Relaxed structures: Pm-3m NbRh3(100) on I4/mmm Ba3In2O6(001)

5 cells of NbRh3(100) on 4 of Ba3In2O6(001), with [02-1] along [010]; the film is strained by −2.8% and −2.8% in the plane and +2.8% along its normal. The learned potential PET-MAD placed the film on the substrate, for up to three pairs of terminations. DFT then relaxed up to 6 Å on each side of the interface, with the rest of the substrate held and the rest of the film rigid, and the same atoms of each slab alone.

The interface (36 Ba, 24 In, 15 Nb, 72 O and 45 Rh atoms), relaxed in r2SCAN+rVV10:
192
Lattice="8.3855 0 0 0 8.3855 0 0 0 56" pbc="T T F"
O 2.092 2.101 6.793
O 6.285 2.101 6.793
O 2.092 6.294 6.793
O 6.285 6.294 6.793
Ba 0.002 4.19 7.114
Ba 4.194 4.19 7.114
Ba 0.002 8.383 7.114
Ba 4.194 8.383 7.114
In 2.096 2.098 8.852
In 6.289 2.098 8.852
In 2.096 6.29 8.852
In 6.289 6.29 8.852
O -0.001 2.096 9.25
O 4.192 2.096 9.25
O -0.001 6.288 9.25
O 4.192 6.288 9.25
O 2.096 0.001 9.253
O 6.288 0.001 9.253
O 2.096 4.193 9.253
O 6.288 4.193 9.253
Ba 4.192 4.191 11.061
Ba 8.384 4.191 11.061
Ba 4.192 8.384 11.061
Ba 8.384 8.384 11.061
O 2.096 0 12.874
O 6.289 0 12.874
O 0 2.096 12.874
O 4.193 2.096 12.874
O 2.096 4.193 12.874
O 6.289 4.193 12.874
O 0 6.289 12.874
O 4.193 6.289 12.874
In 2.096 2.096 13.268
In 6.289 2.096 13.268
In 2.096 6.289 13.268
In 6.289 6.289 13.268
Ba 0 0 15.013
Ba 4.193 0 15.013
Ba 0 4.193 15.013
Ba 4.193 4.193 15.013
O 2.096 2.096 15.351
O 6.289 2.096 15.351
O 2.096 6.289 15.351
O 6.289 6.289 15.351
O 0 0 17.559
O 4.193 0 17.559
O 0 4.193 17.559
O 4.193 4.193 17.559
Ba 2.096 2.096 17.896
Ba 6.289 2.096 17.896
Ba 2.096 6.289 17.896
Ba 6.289 6.289 17.896
In 0 0 19.641
In 4.193 0 19.641
In 0 4.193 19.641
In 4.193 4.193 19.641
O 2.096 0 20.035
O 6.289 0 20.035
O 0 2.096 20.035
O 4.193 2.096 20.035
O 2.096 4.193 20.035
O 6.289 4.193 20.035
O 0 6.289 20.035
O 4.193 6.289 20.035
Ba 2.096 2.096 21.841
Ba 6.289 2.096 21.841
Ba 2.096 6.289 21.841
Ba 6.289 6.289 21.841
O 2.096 0 23.647
O 6.289 0 23.647
O 0 2.096 23.647
O 4.193 2.096 23.647
O 2.096 4.193 23.647
O 6.289 4.193 23.647
O 0 6.289 23.647
O 4.193 6.289 23.647
In 0 0 24.041
In 4.193 0 24.041
In 0 4.193 24.041
In 4.193 4.193 24.041
Ba 2.096 2.096 25.785
Ba 6.289 2.096 25.785
Ba 2.096 6.289 25.785
Ba 6.289 6.289 25.785
O 0 0 26.123
O 4.193 0 26.123
O 0 4.193 26.123
O 4.193 4.193 26.123
O 2.096 2.096 28.331
O 6.289 2.096 28.331
O 2.096 6.289 28.331
O 6.289 6.289 28.331
Ba 0 0 28.669
Ba 4.193 0 28.669
Ba 0 4.193 28.669
Ba 4.193 4.193 28.669
In 2.096 2.096 30.413
In 6.289 2.096 30.413
In 2.096 6.289 30.413
In 6.289 6.289 30.413
O 2.096 0 30.807
O 6.289 0 30.807
O 0 2.096 30.807
O 4.193 2.096 30.807
O 2.096 4.193 30.807
O 6.289 4.193 30.807
O 0 6.289 30.807
O 4.193 6.289 30.807
Ba 4.203 0.007 32.532
Ba 0.018 4.184 32.546
Ba 4.183 4.184 32.533
Ba 8.38 8.382 32.51
In 2.101 6.321 34.031
In 6.281 6.27 33.988
O 0.032 2.037 34.404
O 4.214 2.044 34.632
O 2.101 4.144 34.557
O 6.278 4.101 34.652
O 6.274 8.383 34.74
In 6.347 2.053 34.833
O 8.366 6.281 34.763
O 2.157 0.044 34.939
In 2.091 2.112 34.881
O 4.195 6.291 34.88
Ba 4.19 4.257 36.331
Ba 8.301 4.334 36.41
Ba 0.04 8.204 36.398
Ba 4.298 8.231 36.413
O 6.677 1.913 37.132
O 2.03 2.611 37.144
O 6.093 5.631 37.768
O 1.211 6.248 37.801
Nb 6.792 1.772 38.993
Nb 2.048 2.765 39.004
Nb 5.783 5.023 39.477
Nb 0.702 6.333 39.559
Rh 6.629 7.617 39.64
Rh 3.151 5.229 39.677
Rh 1.065 0.631 39.773
Rh 4.55 2.546 39.756
Rh 8.175 3.821 39.809
Nb 3.857 8.246 39.87
Rh 4.755 6.487 41.504
Rh 2.189 7.279 41.535
Rh 5.552 0.675 41.562
Rh 2.98 1.468 41.606
Rh 7.256 5.667 41.602
Rh 6.39 3.151 41.672
Rh 1.39 4.787 41.7
Rh 0.507 2.286 41.768
Rh 3.88 3.984 41.812
Rh 8.049 8.18 41.782
Nb 7.237 1.465 43.639
Rh 4.721 2.292 43.647
Rh 8.063 3.99 43.648
Nb 5.553 4.81 43.607
Rh 3.044 5.706 43.639
Nb 0.521 6.496 43.603
Rh 6.363 7.318 43.622
Nb 3.893 8.196 43.577
Rh 1.383 0.609 43.659
Nb 2.199 3.147 43.652
Rh 5.555 0.627 45.605
Rh 3.04 1.466 45.605
Rh 0.524 2.304 45.605
Rh 6.394 3.143 45.605
Rh 3.878 3.981 45.605
Rh 1.363 4.82 45.605
Rh 7.232 5.659 45.605
Rh 4.717 6.497 45.605
Rh 2.201 7.336 45.605
Rh 8.071 8.174 45.605
Rh 1.362 0.626 47.591
Nb 7.231 1.465 47.621
Rh 4.717 2.304 47.591
Nb 2.2 3.142 47.621
Rh 8.071 3.981 47.591
Nb 5.554 4.819 47.621
Rh 3.039 5.658 47.591
Nb 0.523 6.496 47.621
Rh 6.394 7.335 47.591
Nb 3.877 8.173 47.621
Rh 5.558 0.626 49.457
Rh 3.041 1.465 49.457
Rh 0.526 2.303 49.457
Rh 6.395 3.142 49.457
Rh 3.88 3.98 49.457
Rh 1.364 4.819 49.457
Rh 7.235 5.657 49.457
Rh 4.718 6.496 49.457
Rh 2.203 7.334 49.457
Rh 8.072 8.173 49.457

The strained slab of Pm-3m NbRh3(100) alone (15 Nb and 45 Rh atoms), relaxed in r2SCAN+rVV10:
60
Lattice="8.3855 0 0 0 8.3855 0 0 0 23.04" pbc="T T F"
Rh 1.669 0.852 6.637
Rh 5.023 2.529 6.637
Rh 8.377 4.206 6.637
Rh 3.346 5.883 6.637
Rh 6.7 7.56 6.637
Nb 4.186 0.012 6.677
Nb 7.54 1.689 6.676
Nb 2.509 3.366 6.676
Nb 5.863 5.043 6.676
Nb 0.832 6.72 6.676
Rh 8.378 0.013 8.572
Rh 5.862 0.851 8.573
Rh 3.347 1.69 8.573
Rh 0.831 2.528 8.573
Rh 6.701 3.367 8.573
Rh 4.185 4.205 8.572
Rh 1.669 5.044 8.573
Rh 7.539 5.882 8.573
Rh 5.024 6.721 8.573
Rh 2.508 7.559 8.573
Nb 4.185 0.013 10.586
Rh 1.669 0.851 10.572
Nb 7.539 1.69 10.586
Rh 5.024 2.528 10.572
Nb 2.508 3.367 10.586
Rh 8.378 4.205 10.572
Nb 5.862 5.044 10.586
Rh 3.347 5.882 10.572
Nb 0.831 6.721 10.586
Rh 6.701 7.559 10.572
Rh 8.378 0.013 12.537
Rh 5.862 0.851 12.537
Rh 3.347 1.69 12.537
Rh 0.831 2.528 12.537
Rh 6.701 3.367 12.537
Rh 4.185 4.205 12.537
Rh 1.67 5.044 12.537
Rh 7.539 5.882 12.537
Rh 5.024 6.721 12.537
Rh 2.508 7.559 12.537
Rh 1.669 0.85 14.523
Rh 5.024 2.527 14.523
Rh 8.378 4.204 14.523
Rh 3.346 5.881 14.523
Rh 6.701 7.559 14.523
Nb 4.184 0.011 14.553
Nb 7.538 1.689 14.553
Nb 2.507 3.366 14.553
Nb 5.861 5.043 14.553
Nb 0.83 6.72 14.553
Rh 8.379 0.012 16.389
Rh 5.865 0.85 16.389
Rh 3.348 1.689 16.389
Rh 0.833 2.527 16.389
Rh 6.702 3.366 16.389
Rh 4.188 4.204 16.389
Rh 1.671 5.043 16.389
Rh 7.542 5.881 16.389
Rh 5.025 6.72 16.389
Rh 2.51 7.558 16.389

The interface (36 Ba, 24 In, 15 Nb, 72 O and 45 Rh atoms), relaxed in r2SCAN+rVV10:
192
Lattice="8.3855 0 0 0 8.3855 0 0 0 56" pbc="T T F"
O 2.092 2.101 6.944
O 6.285 2.101 6.944
O 2.092 6.294 6.944
O 6.285 6.294 6.944
Ba 0.002 4.19 7.265
Ba 4.194 4.19 7.265
Ba 0.002 8.383 7.265
Ba 4.194 8.383 7.265
In 2.096 2.098 9.003
In 6.289 2.098 9.003
In 2.096 6.29 9.003
In 6.289 6.29 9.003
O 2.096 0.001 9.404
O 6.288 0.001 9.404
O -0.001 2.096 9.401
O 4.192 2.096 9.401
O 2.096 4.193 9.404
O 6.288 4.193 9.404
O -0.001 6.288 9.401
O 4.192 6.288 9.401
Ba 4.192 4.191 11.212
Ba 8.384 4.191 11.212
Ba 4.192 8.384 11.212
Ba 8.384 8.384 11.212
O 2.096 0 13.026
O 6.289 0 13.026
O 0 2.096 13.026
O 4.193 2.096 13.026
O 2.096 4.193 13.026
O 6.289 4.193 13.026
O 0 6.289 13.026
O 4.193 6.289 13.026
In 2.096 2.096 13.42
In 6.289 2.096 13.42
In 2.096 6.289 13.42
In 6.289 6.289 13.42
Ba 0 0 15.164
Ba 4.193 0 15.164
Ba 0 4.193 15.164
Ba 4.193 4.193 15.164
O 2.096 2.096 15.502
O 6.289 2.096 15.502
O 2.096 6.289 15.502
O 6.289 6.289 15.502
O 0 0 17.71
O 4.193 0 17.71
O 0 4.193 17.71
O 4.193 4.193 17.71
Ba 2.096 2.096 18.048
Ba 6.289 2.096 18.048
Ba 2.096 6.289 18.048
Ba 6.289 6.289 18.048
In 0 0 19.792
In 4.193 0 19.792
In 0 4.193 19.792
In 4.193 4.193 19.792
O 2.096 0 20.186
O 6.289 0 20.186
O 0 2.096 20.186
O 4.193 2.096 20.186
O 2.096 4.193 20.186
O 6.289 4.193 20.186
O 0 6.289 20.186
O 4.193 6.289 20.186
Ba 2.096 2.096 21.992
Ba 6.289 2.096 21.992
Ba 2.096 6.289 21.992
Ba 6.289 6.289 21.992
O 2.096 0 23.798
O 6.289 0 23.798
O 0 2.096 23.798
O 4.193 2.096 23.798
O 2.096 4.193 23.798
O 6.289 4.193 23.798
O 0 6.289 23.798
O 4.193 6.289 23.798
In 0 0 24.192
In 4.193 0 24.192
In 0 4.193 24.192
In 4.193 4.193 24.192
Ba 2.096 2.096 25.936
Ba 6.289 2.096 25.936
Ba 2.096 6.289 25.936
Ba 6.289 6.289 25.936
O 0 0 26.274
O 4.193 0 26.274
O 0 4.193 26.274
O 4.193 4.193 26.274
O 2.096 2.096 28.482
O 6.289 2.096 28.482
O 2.096 6.289 28.482
O 6.289 6.289 28.482
Ba 0 0 28.82
Ba 4.193 0 28.82
Ba 0 4.193 28.82
Ba 4.193 4.193 28.82
In 2.096 2.096 30.564
In 6.289 2.096 30.564
In 2.096 6.289 30.564
In 6.289 6.289 30.564
O 2.096 0 30.958
O 6.289 0 30.958
O 0 2.096 30.958
O 4.193 2.096 30.958
O 2.096 4.193 30.958
O 6.289 4.193 30.958
O 0 6.289 30.958
O 4.193 6.289 30.958
Ba 4.198 0.003 32.736
Ba 8.38 0.008 32.738
Ba 0.004 4.184 32.738
Ba 4.187 4.19 32.736
O 2.097 0.003 34.468
O 6.287 4.19 34.468
O 8.384 6.289 34.531
O 4.191 2.096 34.567
O 4.191 6.289 34.607
O 6.292 0.003 34.69
O 8.384 2.096 34.653
O 2.091 4.189 34.69
In 2.079 6.309 34.935
In 6.303 6.269 34.934
In 2.109 2.074 34.975
In 6.274 2.118 34.976
Ba 0.029 0.004 36.618
Ba 4.225 4.242 36.599
Ba 8.353 4.19 36.617
Ba 4.157 8.335 36.599
O 6.353 6.017 37.026
O 2.027 6.562 37.027
O 2.162 1.783 37.068
O 6.222 2.409 37.069
Rh 2.484 1.298 39.175
Rh 5.888 2.896 39.175
Rh 6.659 5.556 39.17
Rh 1.711 7.022 39.171
Rh 8.377 2.096 39.338
Rh 5.032 0.417 39.39
Rh 3.337 3.776 39.39
Rh 0.857 4.611 39.392
Rh 4.185 6.289 39.374
Rh 7.512 7.967 39.391
Nb 0.843 0.407 41.104
Nb 4.185 2.097 41.137
Nb 7.527 3.786 41.105
Rh 5.085 4.575 41.194
Nb 2.524 5.465 41.192
Rh 8.378 6.289 41.222
Nb 5.846 7.113 41.191
Rh 3.286 8.004 41.194
Rh 6.708 1.288 41.252
Rh 1.662 2.904 41.252
Rh 5.019 0.422 43.175
Rh 2.509 1.253 43.198
Rh 8.377 2.096 43.19
Rh 5.861 2.939 43.198
Rh 3.351 3.771 43.174
Rh 0.831 4.61 43.187
Rh 6.702 5.446 43.191
Rh 4.185 6.289 43.172
Rh 1.668 7.132 43.191
Rh 7.539 7.967 43.187
Nb 0.831 0.42 45.125
Nb 4.186 2.098 45.125
Nb 7.54 3.775 45.125
Nb 2.508 5.452 45.125
Nb 5.863 7.129 45.125
Rh 6.7 1.257 45.158
Rh 1.669 2.934 45.158
Rh 5.023 4.611 45.158
Rh 8.377 6.288 45.158
Rh 3.346 7.965 45.158
Rh 5.022 0.418 47.15
Rh 2.508 1.258 47.149
Rh 8.377 2.096 47.15
Rh 5.862 2.935 47.149
Rh 3.345 3.773 47.15
Rh 0.831 4.612 47.149
Rh 6.699 5.45 47.15
Rh 4.185 6.289 47.149
Rh 1.668 7.127 47.15
Rh 7.539 7.966 47.149
Rh 6.702 1.259 49.047
Rh 1.67 2.936 49.047
Rh 5.024 4.613 49.047
Rh 8.379 6.29 49.047
Rh 3.347 7.967 49.047
Nb 0.834 0.419 49.084
Nb 4.188 2.096 49.084
Nb 7.542 3.773 49.084
Nb 2.511 5.45 49.084
Nb 5.865 7.128 49.084

The strained slab of Pm-3m NbRh3(100) alone (15 Nb and 45 Rh atoms), relaxed in r2SCAN+rVV10:
60
Lattice="8.3855 0 0 0 8.3855 0 0 0 23.04" pbc="T T F"
Rh 5.022 0.419 6.622
Rh 2.506 1.258 6.622
Rh 8.376 2.096 6.622
Rh 5.86 2.935 6.622
Rh 3.345 3.773 6.622
Rh 0.829 4.612 6.622
Rh 6.699 5.45 6.622
Rh 4.183 6.289 6.622
Rh 1.668 7.128 6.622
Rh 7.537 7.966 6.622
Nb 0.829 0.419 8.429
Nb 4.183 2.096 8.429
Nb 7.537 3.773 8.429
Nb 2.506 5.45 8.429
Nb 5.86 7.128 8.429
Rh 6.699 1.258 8.54
Rh 1.668 2.935 8.54
Rh 5.022 4.612 8.54
Rh 8.376 6.289 8.54
Rh 3.345 7.966 8.54
Rh 5.022 0.419 10.491
Rh 2.506 1.258 10.491
Rh 8.376 2.096 10.491
Rh 5.86 2.935 10.491
Rh 3.345 3.773 10.491
Rh 0.829 4.612 10.491
Rh 6.699 5.45 10.491
Rh 4.183 6.289 10.491
Rh 1.667 7.128 10.491
Rh 7.537 7.966 10.491
Nb 0.83 0.42 12.432
Nb 4.184 2.098 12.432
Nb 7.538 3.775 12.432
Nb 2.507 5.452 12.432
Nb 5.861 7.129 12.432
Rh 6.698 1.257 12.464
Rh 1.667 2.934 12.464
Rh 5.021 4.611 12.464
Rh 8.375 6.288 12.464
Rh 3.344 7.965 12.464
Rh 5.021 0.418 14.456
Rh 2.506 1.258 14.455
Rh 8.375 2.096 14.456
Rh 5.86 2.935 14.455
Rh 3.344 3.773 14.456
Rh 0.829 4.612 14.455
Rh 6.698 5.45 14.456
Rh 4.183 6.289 14.455
Rh 1.667 7.127 14.456
Rh 7.537 7.966 14.455
Nb 0.832 0.419 16.391
Rh 6.7 1.259 16.354
Nb 4.186 2.096 16.391
Rh 1.669 2.936 16.354
Nb 7.541 3.773 16.391
Rh 5.023 4.613 16.354
Nb 2.509 5.45 16.391
Rh 8.377 6.29 16.354
Nb 5.864 7.128 16.391
Rh 3.346 7.967 16.354
